Relaxed structures: C2/c BeP2(110) on F-43m AlSb(110)

2 cells of BeP2(110) on 4 of AlSb(110), with [001] along [1-1-2]; the film is strained by +3.6% and −4.9% in the plane and +0.9% along its normal. The learned potential PET-MAD placed the film on the substrate, for up to three pairs of terminations. DFT then relaxed up to 6 Å on each side of the interface, with the rest of the substrate held and the rest of the film rigid, and the same atoms of each slab alone.

The interface (44 Al, 64 Be, 128 P and 44 Sb atoms), relaxed in r2SCAN+rVV10:
280
Lattice="4.3594 6.1652 0 -13.0783 6.1652 0 0 0 64" pbc="T T F"
Sb -2.184 1.735 6.617
Sb -10.903 7.9 6.617
Sb -6.543 7.9 6.617
Sb -2.184 7.9 6.617
Al -0.007 0.486 7.427
Al -8.726 6.652 7.427
Al -4.366 6.652 7.427
Al -0.007 6.652 7.427
Al -2.177 3.056 8.945
Al -10.896 9.221 8.945
Al -6.537 9.221 8.945
Al -2.177 9.221 8.945
Sb -8.717 4.606 9.084
Sb -4.357 4.606 9.084
Sb 0.002 4.606 9.084
Sb -8.717 10.772 9.084
Al -0.001 0.021 11.243
Sb -2.178 1.571 11.198
Al -8.72 6.186 11.243
Al -4.36 6.186 11.243
Al -0.001 6.186 11.243
Sb -10.897 7.736 11.198
Sb -6.538 7.736 11.198
Sb -2.178 7.736 11.198
Al -6.539 3.083 13.4
Al -2.18 3.083 13.4
Al 2.18 3.083 13.4
Sb -8.719 4.624 13.4
Sb -4.359 4.624 13.4
Sb 0 4.624 13.4
Al -6.539 9.248 13.4
Sb -8.719 10.789 13.4
Al 0 0 15.58
Sb -2.18 1.541 15.58
Al -8.719 6.165 15.58
Al -4.359 6.165 15.58
Al 0 6.165 15.58
Sb -10.899 7.706 15.58
Sb -6.539 7.707 15.58
Sb -2.18 7.707 15.58
Al -6.539 3.083 17.76
Al -2.18 3.083 17.76
Al 2.18 3.083 17.76
Sb -8.719 4.624 17.76
Sb -4.359 4.624 17.76
Sb 0 4.624 17.76
Al -6.539 9.248 17.76
Sb -8.719 10.789 17.76
Al 0 0 19.939
Sb -2.18 1.541 19.939
Al -8.719 6.165 19.939
Al -4.359 6.165 19.939
Al 0 6.165 19.939
Sb -10.899 7.706 19.939
Sb -6.539 7.707 19.939
Sb -2.18 7.707 19.939
Al -6.539 3.083 22.119
Al -2.18 3.083 22.119
Al 2.18 3.083 22.119
Sb -8.719 4.624 22.119
Sb -4.359 4.624 22.119
Sb 0 4.624 22.119
Al -6.539 9.248 22.119
Sb -8.719 10.789 22.119
Sb -2.159 1.498 24.223
Al -0.033 6.231 24.217
Al -8.676 6.067 24.344
Al -12.982 6.192 24.267
Al -4.467 6.209 24.291
Sb -10.78 7.691 24.29
Sb -2.243 7.711 24.307
Sb -6.611 7.771 24.388
Al -2.339 3.377 26.084
Sb 0.059 4.478 26.166
Al -10.733 9.363 26.362
Sb -4.554 4.709 26.485
Sb -8.609 10.957 26.513
Sb -8.721 4.506 26.55
Al -2.166 9.091 26.611
Al -6.589 9.161 26.734
Sb -2.523 1.586 27.946
Al 0.03 0.704 28.229
Sb -2.07 6.901 28.264
Al 0.3 5.527 28.559
Al -9.019 6.245 28.555
Sb -10.795 8.23 28.735
Al -4.436 5.767 28.999
Sb -6.482 7.581 29.026
P -6.942 3.5 30.062
P -3.526 1.782 30.313
P -10.117 4.859 30.269
P 3.86 6.091 30.348
P -7.93 10.47 30.398
P -1.4 7.865 30.472
Be -4.695 9.165 30.533
Be 1.66 5.922 30.562
Be -4.307 5.141 31.305
Be -10.847 8.146 31.324
Be -7.505 6.665 31.43
P 0.184 1.623 31.626
P -3.075 3.448 31.642
P -6.346 4.881 31.649
Be -1.004 3.383 31.716
P -9.601 6.432 31.686
Be -1.623 6.986 32.461
P -4.869 8.503 32.52
Be -8.114 10.039 32.476
P 1.635 5.373 32.566
P -3.709 6.631 32.741
P -7.006 8.176 32.834
P -10.247 9.684 32.753
P -0.488 5.075 32.856
P -0.061 1.012 33.725
P -3.28 2.6 33.711
P -6.618 4.136 33.703
P -9.815 5.681 33.748
P -1.075 8.421 33.918
P -7.603 11.472 33.943
Be 2.199 6.841 33.963
Be -4.337 9.931 33.968
P -3.992 5.937 34.826
P -10.535 9 34.838
P -0.737 4.318 34.905
P -7.247 7.402 34.879
Be 0.505 2.553 35.13
Be -2.815 4.156 35.137
Be -6.028 5.636 35.13
Be -9.329 7.239 35.142
P 1.961 6.21 35.971
Be -1.302 7.771 35.956
P -4.578 9.292 35.971
Be -7.841 10.854 35.956
P -0.165 5.879 36.321
P -3.39 7.435 36.319
P -6.704 8.962 36.321
P -9.929 10.518 36.319
P 0.191 1.772 37.128
P -3.035 3.326 37.128
P -6.348 4.855 37.128
P -9.574 6.409 37.128
Be -1.897 1.434 37.489
P -5.16 2.997 37.471
Be -8.436 4.517 37.489
P -11.699 6.079 37.471
Be -0.406 5.04 38.327
Be -3.696 6.629 38.322
Be -6.945 8.123 38.327
Be -10.235 9.711 38.322
P 0.801 3.265 38.599
P -2.487 4.858 38.595
P -5.739 6.347 38.599
P -9.026 7.941 38.595
P 2.227 6.923 39.485
Be -1.041 8.492 39.474
P -4.313 10.006 39.485
Be -7.58 11.575 39.474
P 3.404 5.06 39.753
P 0.092 6.588 39.753
P -3.135 8.143 39.753
P -6.447 9.671 39.753
P 0.513 2.526 40.643
P -2.715 4.08 40.645
P -6.026 5.609 40.643
P -9.255 7.162 40.645
Be -1.582 2.176 40.921
P -4.849 3.744 40.911
Be -8.122 5.258 40.921
P -11.388 6.827 40.911
P -0.137 5.808 41.803
P -3.423 7.403 41.797
P -6.676 8.891 41.803
P -9.962 10.486 41.797
Be 1.073 4.038 42.075
Be -2.219 5.628 42.072
Be -5.466 7.121 42.075
Be -8.758 8.71 42.072
P -1.825 1.504 42.922
Be -5.087 3.066 42.907
P -8.364 4.587 42.922
Be -11.626 6.148 42.907
P 3.723 5.813 43.27
P 0.41 7.339 43.272
P -2.816 8.895 43.27
P -6.13 10.422 43.272
P 0.765 3.232 44.078
P -2.461 4.787 44.079
P -5.774 6.315 44.078
P -9 7.869 44.079
Be -1.323 2.895 44.439
P -4.586 4.457 44.422
Be -7.862 5.977 44.439
P -11.125 7.539 44.422
Be 3.417 5.006 45.273
Be 0.168 6.5 45.278
Be -3.122 8.089 45.273
Be -6.371 9.583 45.278
P -1.913 6.318 45.546
P -8.452 9.401 45.546
P 1.375 4.725 45.55
P -5.165 7.807 45.55
P -1.559 2.218 46.436
Be -4.826 3.787 46.425
P -8.098 5.301 46.436
Be -11.365 6.87 46.425
P -0.381 0.355 46.704
P -3.693 1.883 46.704
P -6.92 3.437 46.704
P -10.232 4.965 46.704
P 1.087 3.986 47.593
P -2.141 5.54 47.596
P -5.452 7.069 47.593
P -8.68 8.622 47.596
Be -1.008 3.636 47.872
P -4.275 5.204 47.862
Be -7.548 6.718 47.872
P -10.814 8.287 47.862
P 3.69 5.781 48.748
P -2.849 8.863 48.748
P 0.437 7.268 48.754
P -6.102 10.351 48.754
Be 1.647 5.498 49.026
Be -1.645 7.088 49.023
Be -4.892 8.581 49.026
Be -8.184 10.171 49.023
P -1.251 2.965 49.873
Be -4.513 4.526 49.858
P -7.79 6.047 49.873
Be -11.052 7.609 49.858
P -0.062 1.108 50.22
P -3.376 2.634 50.222
P -6.601 4.19 50.22
P -9.915 5.717 50.222
P 1.339 4.692 51.029
P -1.887 6.247 51.03
P -5.2 7.775 51.029
P -8.426 9.329 51.03
Be -0.749 4.355 51.39
P -4.012 5.917 51.373
Be -7.288 7.437 51.39
P -10.551 8.999 51.373
Be -0.363 0.347 52.231
Be -3.614 1.818 52.227
Be -6.902 3.429 52.231
Be -10.154 4.901 52.227
P 1.954 6.204 52.473
P -1.342 7.808 52.473
P -4.586 9.287 52.473
P -7.881 10.89 52.473
P -0.986 3.754 53.419
Be -4.255 5.298 53.407
P -7.525 6.837 53.419
Be -10.794 8.38 53.407
P -3.125 3.388 53.648
P -9.665 6.47 53.648
P 0.163 1.873 53.696
P -6.376 4.955 53.696
P 1.65 5.515 54.533
P -1.541 7.064 54.544
P -4.889 8.597 54.533
P -8.08 10.146 54.544
Be -0.43 5.154 54.908
P -3.677 6.76 54.867
Be -6.969 8.237 54.908
P -10.216 9.843 54.867
Be -2.047 1.043 55.596
Be -5.337 2.633 55.61
Be -8.586 4.126 55.596
Be -11.877 5.715 55.61
P -3.289 2.722 55.796
P -9.828 5.805 55.796
P -0.018 1.249 55.856
P -6.558 4.332 55.856
Be -4.041 5.787 56.712
Be -10.581 8.869 56.712
P -0.575 4.649 56.966
P -7.114 7.732 56.966
P -2.701 4.192 57.304
P -9.24 7.275 57.304
P 0.483 2.759 57.39
P -6.057 5.842 57.39

The strained slab of C2/c BeP2(110) alone (64 Be and 128 P atoms), relaxed in r2SCAN+rVV10:
192
Lattice="4.3594 6.1652 0 -13.0783 6.1652 0 0 0 40.96" pbc="T T F"
P -3.73 1.79 6.833
P -10.27 4.872 6.833
P 3.999 6.308 6.766
P -2.54 9.39 6.765
P -1.506 7.469 7.176
P -8.046 10.551 7.176
Be 1.98 6.364 7.447
Be -4.559 9.447 7.446
P 0.167 1.624 8.313
P -6.372 4.706 8.313
P -3.119 3.221 8.355
P -9.658 6.303 8.354
Be -4.335 4.928 8.547
Be -10.874 8.01 8.546
Be -1.064 3.328 8.559
Be -7.604 6.41 8.559
Be -1.621 7.004 9.227
Be -8.16 10.086 9.227
P 1.617 5.37 9.271
P -4.922 8.454 9.271
P -0.523 5.074 9.63
P -3.7 6.63 9.623
P -7.062 8.156 9.63
P -10.239 9.712 9.623
P -0.064 1.014 10.475
P -3.287 2.58 10.513
P -6.603 4.097 10.475
P -9.826 5.663 10.513
Be 2.186 6.824 10.746
P -1.079 8.38 10.738
Be -4.353 9.907 10.746
P -7.618 11.462 10.738
P -0.726 4.32 11.69
P -4.015 5.922 11.676
P -7.265 7.403 11.691
P -10.554 9.005 11.676
Be 0.485 2.537 11.926
Be -2.81 4.143 11.933
Be -6.055 5.62 11.926
Be -9.349 7.226 11.933
P 1.956 6.209 12.778
Be -1.306 7.77 12.764
P -4.583 9.292 12.778
Be -7.845 10.853 12.764
P -0.169 5.879 13.128
P -3.395 7.435 13.126
P -6.708 8.961 13.128
P -9.934 10.517 13.126
P 0.187 1.771 13.935
P -3.04 3.326 13.935
P -6.352 4.854 13.935
P -9.579 6.408 13.935
Be -1.902 1.434 14.296
P -5.165 2.996 14.279
Be -8.441 4.516 14.296
P -11.704 6.079 14.279
Be -0.411 5.039 15.135
Be -3.701 6.628 15.129
Be -6.95 8.122 15.135
Be -10.24 9.711 15.129
P 0.796 3.264 15.407
P -2.491 4.858 15.402
P -5.743 6.347 15.407
P -9.031 7.94 15.402
P 2.222 6.923 16.292
Be -1.045 8.492 16.282
P -4.317 10.005 16.292
Be -7.584 11.574 16.282
P 3.399 5.059 16.561
P 0.088 6.587 16.56
P -3.14 8.142 16.561
P -6.451 9.67 16.56
P 0.508 2.525 17.45
P -6.031 5.608 17.45
P -2.72 4.079 17.453
P -9.259 7.162 17.453
Be -1.587 2.175 17.728
P -4.853 3.744 17.718
Be -8.126 5.258 17.728
P -11.393 6.826 17.718
P -0.142 5.808 18.611
P -3.428 7.402 18.604
P -6.681 8.89 18.611
P -9.967 10.485 18.604
Be 1.069 4.038 18.882
Be -2.223 5.627 18.879
Be -5.471 7.12 18.882
Be -8.762 8.71 18.879
P -1.829 1.504 19.729
Be -5.092 3.065 19.714
P -8.368 4.586 19.729
Be -11.631 6.148 19.714
P 3.718 5.812 20.077
P 0.405 7.339 20.079
P -2.821 8.895 20.077
P -6.134 10.421 20.079
P 0.761 3.232 20.886
P -2.466 4.786 20.886
P -5.778 6.314 20.886
P -9.005 7.868 20.886
Be -1.328 2.894 21.247
P -4.591 4.456 21.23
Be -7.867 5.977 21.247
P -11.13 7.539 21.23
Be 3.413 5.006 22.08
Be 0.163 6.5 22.086
Be -3.127 8.088 22.08
Be -6.376 9.582 22.086
P 1.37 4.724 22.358
P -1.917 6.318 22.353
P -5.169 7.807 22.358
P -8.457 9.4 22.353
P -1.563 2.217 23.243
Be -4.831 3.787 23.233
P -8.103 5.3 23.243
Be -11.37 6.869 23.233
P -0.386 0.354 23.512
P -3.698 1.882 23.511
P -6.925 3.437 23.512
P -10.237 4.965 23.511
P 1.082 3.985 24.401
P -2.146 5.539 24.404
P -5.457 7.068 24.401
P -8.685 8.622 24.404
Be -1.013 3.635 24.679
P -4.279 5.204 24.669
Be -7.552 6.718 24.679
P -10.818 8.286 24.669
P 3.686 5.78 25.555
P 0.433 7.268 25.562
P -2.853 8.863 25.555
P -6.107 10.35 25.562
Be 1.643 5.498 25.833
Be -1.649 7.087 25.83
Be -4.896 8.581 25.833
Be -8.188 10.17 25.83
P -1.255 2.964 26.68
Be -4.518 4.525 26.665
P -7.794 6.047 26.68
Be -11.057 7.608 26.665
P -0.067 1.107 27.028
P -3.38 2.634 27.03
P -6.606 4.19 27.028
P -9.92 5.716 27.03
P 1.335 4.692 27.837
P -1.891 6.246 27.837
P -5.204 7.774 27.837
P -8.431 9.329 27.837
Be -0.754 4.354 28.198
P -4.016 5.916 28.18
Be -7.293 7.437 28.198
P -10.556 8.999 28.18
Be -0.368 0.346 29.038
Be -3.619 1.817 29.035
Be -6.907 3.429 29.038
Be -10.158 4.9 29.035
P 1.949 6.204 29.28
P -1.347 7.807 29.28
P -4.59 9.286 29.28
P -7.886 10.89 29.28
P -0.991 3.754 30.226
Be -4.259 5.297 30.214
P -7.53 6.837 30.226
Be -10.798 8.38 30.214
P 0.158 1.872 30.503
P -3.13 3.387 30.455
P -6.381 4.955 30.503
P -9.669 6.47 30.455
P 1.646 5.514 31.34
P -4.894 8.597 31.34
P -1.545 7.063 31.351
P -8.084 10.146 31.351
Be -0.434 5.153 31.715
P -3.682 6.76 31.675
Be -6.973 8.236 31.715
P -10.221 9.842 31.675
Be -2.052 1.042 32.403
Be -5.342 2.632 32.417
Be -8.591 4.125 32.403
Be -11.881 5.715 32.417
P -3.293 2.721 32.603
P -9.832 5.804 32.603
P -0.023 1.249 32.663
P -6.562 4.331 32.663
Be -4.046 5.786 33.52
Be -10.585 8.869 33.52
P -0.58 4.649 33.773
P -7.119 7.731 33.773
P -2.706 4.192 34.111
P -9.245 7.274 34.111
P 0.478 2.759 34.198
P -6.061 5.841 34.198
